Relaxed structures from a DFT study of GaN (P63mc); wurtzite structure, under a constant hydrostatic pressure of 4 GPa, in shear on (0001) along [1-100]

They can include metastable forms, forms that only their symmetry keeps from distorting, and reference structures, such as a clean host or a free molecule. Many lattices were held, and may come from another functional.

The crystal (GaN), relaxed in r2SCAN with the lattice free, under a hydrostatic pressure of 4 GPa:
{"group": "P6_3mc", "cell": {"a": 3.167, "c": 5.158}, "sites": [["Ga", "2b", "1/3", "2/3", 0.0002], ["N", "2b", "1/3", "2/3", 0.3768]]}

The crystal (GaN), relaxed in r2SCAN with its shear strain held at 1.4% and its other strains free, under a hydrostatic pressure of 4 GPa:
{"group": "Cm", "cell": {"a": 5.483, "b": 3.167, "c": 5.159, "beta": 90.8}, "sites": [["Ga", "2a", 0.1661, 0.5, 0.4998], ["Ga", "2a", 0.3327, 0, 0.9998], ["N", "2a", 0.1673, 0.5, 0.1232], ["N", "2a", 0.3339, 0, 0.6232]]}

The crystal (GaN), relaxed in r2SCAN with its shear strain held at 3.5% and its other strains free, under a hydrostatic pressure of 4 GPa:
{"group": "Cm", "cell": {"a": 5.479, "b": 3.168, "c": 5.162, "beta": 92.0}, "sites": [["Ga", "2a", 0.1651, 0.5, 0.4996], ["Ga", "2a", 0.332, 0, 0.9997], ["N", "2a", 0.1685, 0.5, 0.1234], ["N", "2a", 0.3344, 0, 0.6233]]}

The crystal (GaN), relaxed in r2SCAN with its shear strain held at 7% and its other strains free, under a hydrostatic pressure of 4 GPa:
{"group": "Cm", "cell": {"a": 5.466, "b": 3.171, "c": 5.176, "beta": 94.0}, "sites": [["Ga", "2a", 0.1637, 0.5, 0.4993], ["Ga", "2a", 0.3306, 0, 0.9992], ["N", "2a", 0.1708, 0.5, 0.1239], ["N", "2a", 0.3349, 0, 0.6236]]}

The crystal (GaN), relaxed in r2SCAN with its shear strain held at 10.5% and its other strains free, under a hydrostatic pressure of 4 GPa:
{"group": "Cm", "cell": {"a": 5.444, "b": 3.176, "c": 5.197, "beta": 95.98}, "sites": [["Ga", "2a", 0.1621, 0.5, 0.4986], ["Ga", "2a", 0.3292, 0, 0.9986], ["N", "2a", 0.1738, 0.5, 0.1246], ["N", "2a", 0.3349, 0, 0.6242]]}

The crystal (GaN), relaxed in r2SCAN with its shear strain held at 14% and its other strains free, under a hydrostatic pressure of 4 GPa:
{"group": "Cm", "cell": {"a": 5.412, "b": 3.183, "c": 5.226, "beta": 97.94}, "sites": [["Ga", "2a", 0.1605, 0.5, 0.4977], ["Ga", "2a", 0.3277, 0, 0.9977], ["N", "2a", 0.1775, 0.5, 0.1258], ["N", "2a", 0.3342, 0, 0.6248]]}

The crystal (GaN), relaxed in r2SCAN with its shear strain held at 17.5% and its other strains free, under a hydrostatic pressure of 4 GPa:
{"group": "Cm", "cell": {"a": 5.379, "b": 3.19, "c": 5.258, "beta": 99.88}, "sites": [["Ga", "2a", 0.1584, 0.5, 0.4967], ["Ga", "2a", 0.3266, 0, 0.9966], ["N", "2a", 0.182, 0.5, 0.1274], ["N", "2a", 0.3329, 0, 0.6252]]}

The crystal (GaN), relaxed in r2SCAN with its shear strain held at 21% and its other strains free, under a hydrostatic pressure of 4 GPa:
{"group": "Cm", "cell": {"a": 5.343, "b": 3.199, "c": 5.296, "beta": 101.8}, "sites": [["Ga", "2a", 0.1559, 0.5, 0.4955], ["Ga", "2a", 0.3256, 0, 0.9956], ["N", "2a", 0.1874, 0.5, 0.1291], ["N", "2a", 0.331, 0, 0.6258]]}

The crystal (GaN), relaxed in r2SCAN with its shear strain held at 24.5% and its other strains free, under a hydrostatic pressure of 4 GPa:
{"group": "Cm", "cell": {"a": 5.304, "b": 3.205, "c": 5.339, "beta": 103.69}, "sites": [["Ga", "2a", 0.1528, 0.5, 0.4939], ["Ga", "2a", 0.3248, 0, 0.9942], ["N", "2a", 0.1935, 0.5, 0.1315], ["N", "2a", 0.3288, 0, 0.6264]]}

The crystal (GaN), relaxed in r2SCAN with its shear strain held at 28% and its other strains free, under a hydrostatic pressure of 4 GPa:
{"group": "Cm", "cell": {"a": 5.266, "b": 3.208, "c": 5.388, "beta": 105.55}, "sites": [["Ga", "2a", 0.1487, 0.5, 0.4921], ["Ga", "2a", 0.3246, 0, 0.9924], ["N", "2a", 0.2006, 0.5, 0.1344], ["N", "2a", 0.3261, 0, 0.6271]]}

The crystal (GaN), relaxed in r2SCAN with its shear strain held at 31.5% and its other strains free, under a hydrostatic pressure of 4 GPa:
{"group": "Cm", "cell": {"a": 5.235, "b": 3.207, "c": 5.441, "beta": 107.37}, "sites": [["Ga", "2a", 0.1432, 0.5, 0.4902], ["Ga", "2a", 0.3254, 0, 0.9907], ["N", "2a", 0.2086, 0.5, 0.1375], ["N", "2a", 0.3228, 0, 0.6276]]}

The crystal (GaN), relaxed in r2SCAN with its shear strain held at 35% and its other strains free, under a hydrostatic pressure of 4 GPa:
{"group": "Cm", "cell": {"a": 5.217, "b": 3.195, "c": 5.502, "beta": 109.16}, "sites": [["Ga", "2a", 0.1702, 0.5, 0.011], ["Ga", "2a", 0.3673, 0, 0.5116], ["N", "2a", 0.1823, 0.5, 0.3722], ["N", "2a", 0.2802, 0, 0.8591]]}

The crystal (GaN), relaxed in r2SCAN with its shear strain held at 32.97% and its other strains free, under a hydrostatic pressure of 4 GPa:
{"group": "Cm", "cell": {"a": 5.225, "b": 3.203, "c": 5.466, "beta": 108.13}, "sites": [["Ga", "2a", 0.1395, 0.5, 0.4895], ["Ga", "2a", 0.3267, 0, 0.99], ["N", "2a", 0.2128, 0.5, 0.1389], ["N", "2a", 0.321, 0, 0.6277]]}

The crystal (GaN), relaxed in PBEsol with the lattice free, under a hydrostatic pressure of 4 GPa:
{"group": "P6_3mc", "cell": {"a": 3.164, "c": 5.156}, "sites": [["Ga", "2b", "1/3", "2/3", 0.0003], ["N", "2b", "1/3", "2/3", 0.3767]]}

The crystal (GaN), relaxed in PBEsol with its shear strain held at 1.4% and its other strains free, under a hydrostatic pressure of 4 GPa:
{"group": "Cm", "cell": {"a": 5.479, "b": 3.164, "c": 5.156, "beta": 90.8}, "sites": [["Ga", "2a", 0.1661, 0.5, 0.4997], ["Ga", "2a", 0.3327, 0, 0.9997], ["N", "2a", 0.1673, 0.5, 0.1233], ["N", "2a", 0.3339, 0, 0.6233]]}

The crystal (GaN), relaxed in PBEsol with its shear strain held at 3.5% and its other strains free, under a hydrostatic pressure of 4 GPa:
{"group": "Cm", "cell": {"a": 5.475, "b": 3.165, "c": 5.16, "beta": 92.0}, "sites": [["Ga", "2a", 0.1652, 0.5, 0.4996], ["Ga", "2a", 0.3319, 0, 0.9996], ["N", "2a", 0.1685, 0.5, 0.1234], ["N", "2a", 0.3344, 0, 0.6234]]}

The crystal (GaN), relaxed in PBEsol with its shear strain held at 7% and its other strains free, under a hydrostatic pressure of 4 GPa:
{"group": "Cm", "cell": {"a": 5.461, "b": 3.169, "c": 5.172, "beta": 94.0}, "sites": [["Ga", "2a", 0.1636, 0.5, 0.4992], ["Ga", "2a", 0.3305, 0, 0.9992], ["N", "2a", 0.1709, 0.5, 0.1239], ["N", "2a", 0.335, 0, 0.6237]]}

The crystal (GaN), relaxed in PBEsol with its shear strain held at 10.5% and its other strains free, under a hydrostatic pressure of 4 GPa:
{"group": "Cm", "cell": {"a": 5.438, "b": 3.174, "c": 5.193, "beta": 95.98}, "sites": [["Ga", "2a", 0.162, 0.5, 0.4985], ["Ga", "2a", 0.3291, 0, 0.9985], ["N", "2a", 0.174, 0.5, 0.1247], ["N", "2a", 0.3349, 0, 0.6242]]}

The crystal (GaN), relaxed in PBEsol with its shear strain held at 14% and its other strains free, under a hydrostatic pressure of 4 GPa:
{"group": "Cm", "cell": {"a": 5.407, "b": 3.181, "c": 5.221, "beta": 97.95}, "sites": [["Ga", "2a", 0.1602, 0.5, 0.4976], ["Ga", "2a", 0.3277, 0, 0.9977], ["N", "2a", 0.1779, 0.5, 0.1259], ["N", "2a", 0.3342, 0, 0.6248]]}

The crystal (GaN), relaxed in PBEsol with its shear strain held at 17.5% and its other strains free, under a hydrostatic pressure of 4 GPa:
{"group": "Cm", "cell": {"a": 5.373, "b": 3.189, "c": 5.253, "beta": 99.89}, "sites": [["Ga", "2a", 0.1579, 0.5, 0.4964], ["Ga", "2a", 0.3265, 0, 0.9967], ["N", "2a", 0.1827, 0.5, 0.1275], ["N", "2a", 0.3329, 0, 0.6254]]}

The crystal (GaN), relaxed in PBEsol with its shear strain held at 21% and its other strains free, under a hydrostatic pressure of 4 GPa:
{"group": "Cm", "cell": {"a": 5.336, "b": 3.197, "c": 5.29, "beta": 101.81}, "sites": [["Ga", "2a", 0.1553, 0.5, 0.4951], ["Ga", "2a", 0.3253, 0, 0.9954], ["N", "2a", 0.1881, 0.5, 0.1295], ["N", "2a", 0.3313, 0, 0.6259]]}

The crystal (GaN), relaxed in PBEsol with its shear strain held at 24.5% and its other strains free, under a hydrostatic pressure of 4 GPa:
{"group": "Cm", "cell": {"a": 5.296, "b": 3.203, "c": 5.333, "beta": 103.7}, "sites": [["Ga", "2a", 0.1521, 0.5, 0.4936], ["Ga", "2a", 0.3246, 0, 0.9939], ["N", "2a", 0.1944, 0.5, 0.1319], ["N", "2a", 0.3289, 0, 0.6265]]}

The crystal (GaN), relaxed in PBEsol with its shear strain held at 28% and its other strains free, under a hydrostatic pressure of 4 GPa:
{"group": "Cm", "cell": {"a": 5.257, "b": 3.208, "c": 5.38, "beta": 105.57}, "sites": [["Ga", "2a", 0.1481, 0.5, 0.4917], ["Ga", "2a", 0.3242, 0, 0.9924], ["N", "2a", 0.2016, 0.5, 0.1348], ["N", "2a", 0.3261, 0, 0.6271]]}

The crystal (GaN), relaxed in PBEsol with its shear strain held at 35% and its other strains free, under a hydrostatic pressure of 4 GPa:
{"group": "Cm", "cell": {"a": 5.209, "b": 3.193, "c": 5.489, "beta": 109.19}, "sites": [["Ga", "2a", 0.1717, 0.5, 0.0115], ["Ga", "2a", 0.3675, 0, 0.5125], ["N", "2a", 0.1813, 0.5, 0.372], ["N", "2a", 0.2795, 0, 0.8581]]}

The crystal (GaN), relaxed in PBEsol with its shear strain held at 31.5% and its other strains free, under a hydrostatic pressure of 4 GPa:
{"group": "Cm", "cell": {"a": 5.229, "b": 3.205, "c": 5.432, "beta": 107.4}, "sites": [["Ga", "2a", 0.1415, 0.5, 0.4898], ["Ga", "2a", 0.3255, 0, 0.9906], ["N", "2a", 0.2102, 0.5, 0.1382], ["N", "2a", 0.3227, 0, 0.6275]]}

The crystal (GaN), relaxed in RPBE with the lattice free, under a hydrostatic pressure of 4 GPa:
{"group": "P6_3mc", "cell": {"a": 3.22, "c": 5.243}, "sites": [["Ga", "2b", "1/3", "2/3", 0.0001], ["N", "2b", "1/3", "2/3", 0.3769]]}

The crystal (GaN), relaxed in RPBE with its shear strain held at 1.4% and its other strains free, under a hydrostatic pressure of 4 GPa:
{"group": "Cm", "cell": {"a": 5.576, "b": 3.22, "c": 5.245, "beta": 90.8}, "sites": [["Ga", "2a", 0.1661, 0.5, 0.4999], ["Ga", "2a", 0.3328, 0, 0.9999], ["N", "2a", 0.1672, 0.5, 0.1231], ["N", "2a", 0.3338, 0, 0.6231]]}

The crystal (GaN), relaxed in RPBE with its shear strain held at 3.5% and its other strains free, under a hydrostatic pressure of 4 GPa:
{"group": "Cm", "cell": {"a": 5.572, "b": 3.221, "c": 5.248, "beta": 92.0}, "sites": [["Ga", "2a", 0.1653, 0.5, 0.4998], ["Ga", "2a", 0.332, 0, 0.9998], ["N", "2a", 0.1683, 0.5, 0.1232], ["N", "2a", 0.3343, 0, 0.6232]]}

The crystal (GaN), relaxed in RPBE with its shear strain held at 7% and its other strains free, under a hydrostatic pressure of 4 GPa:
{"group": "Cm", "cell": {"a": 5.559, "b": 3.224, "c": 5.262, "beta": 94.0}, "sites": [["Ga", "2a", 0.164, 0.5, 0.4994], ["Ga", "2a", 0.3307, 0, 0.9994], ["N", "2a", 0.1705, 0.5, 0.1237], ["N", "2a", 0.3348, 0, 0.6235]]}

The crystal (GaN), relaxed in RPBE with its shear strain held at 10.5% and its other strains free, under a hydrostatic pressure of 4 GPa:
{"group": "Cm", "cell": {"a": 5.536, "b": 3.23, "c": 5.285, "beta": 95.98}, "sites": [["Ga", "2a", 0.1626, 0.5, 0.4987], ["Ga", "2a", 0.3294, 0, 0.9987], ["N", "2a", 0.1735, 0.5, 0.1244], ["N", "2a", 0.3346, 0, 0.6241]]}

The crystal (GaN), relaxed in RPBE with its shear strain held at 14% and its other strains free, under a hydrostatic pressure of 4 GPa:
{"group": "Cm", "cell": {"a": 5.507, "b": 3.237, "c": 5.315, "beta": 97.94}, "sites": [["Ga", "2a", 0.1611, 0.5, 0.4979], ["Ga", "2a", 0.328, 0, 0.9979], ["N", "2a", 0.1769, 0.5, 0.1255], ["N", "2a", 0.334, 0, 0.6246]]}

The crystal (GaN), relaxed in RPBE with its shear strain held at 17.5% and its other strains free, under a hydrostatic pressure of 4 GPa:
{"group": "Cm", "cell": {"a": 5.475, "b": 3.244, "c": 5.349, "beta": 99.88}, "sites": [["Ga", "2a", 0.1592, 0.5, 0.4969], ["Ga", "2a", 0.3268, 0, 0.997], ["N", "2a", 0.1813, 0.5, 0.127], ["N", "2a", 0.3328, 0, 0.6251]]}

The crystal (GaN), relaxed in RPBE with its shear strain held at 21% and its other strains free, under a hydrostatic pressure of 4 GPa:
{"group": "Cm", "cell": {"a": 5.436, "b": 3.252, "c": 5.39, "beta": 101.79}, "sites": [["Ga", "2a", 0.1571, 0.5, 0.4957], ["Ga", "2a", 0.3256, 0, 0.9958], ["N", "2a", 0.1863, 0.5, 0.1288], ["N", "2a", 0.331, 0, 0.6257]]}

The crystal (GaN), relaxed in RPBE with its shear strain held at 24.5% and its other strains free, under a hydrostatic pressure of 4 GPa:
{"group": "Cm", "cell": {"a": 5.399, "b": 3.257, "c": 5.436, "beta": 103.67}, "sites": [["Ga", "2a", 0.1542, 0.5, 0.4944], ["Ga", "2a", 0.3249, 0, 0.9944], ["N", "2a", 0.1921, 0.5, 0.1309], ["N", "2a", 0.3288, 0, 0.6263]]}

The crystal (GaN), relaxed in RPBE with its shear strain held at 28% and its other strains free, under a hydrostatic pressure of 4 GPa:
{"group": "Cm", "cell": {"a": 5.366, "b": 3.261, "c": 5.486, "beta": 105.52}, "sites": [["Ga", "2a", 0.1505, 0.5, 0.4929], ["Ga", "2a", 0.3246, 0, 0.993], ["N", "2a", 0.1988, 0.5, 0.1333], ["N", "2a", 0.3261, 0, 0.6268]]}

The crystal (GaN), relaxed in RPBE with its shear strain held at 35% and its other strains free, under a hydrostatic pressure of 4 GPa:
{"group": "Cm", "cell": {"a": 5.315, "b": 3.25, "c": 5.605, "beta": 109.11}, "sites": [["Ga", "2a", 0.1706, 0.5, 0.0103], ["Ga", "2a", 0.3649, 0, 0.5102], ["N", "2a", 0.1821, 0.5, 0.3726], ["N", "2a", 0.2824, 0, 0.8609]]}

The crystal (GaN), relaxed in RPBE with its shear strain held at 31.5% and its other strains free, under a hydrostatic pressure of 4 GPa:
{"group": "Cm", "cell": {"a": 5.334, "b": 3.26, "c": 5.543, "beta": 107.34}, "sites": [["Ga", "2a", 0.1448, 0.5, 0.4912], ["Ga", "2a", 0.3257, 0, 0.9914], ["N", "2a", 0.2069, 0.5, 0.1361], ["N", "2a", 0.3227, 0, 0.6272]]}
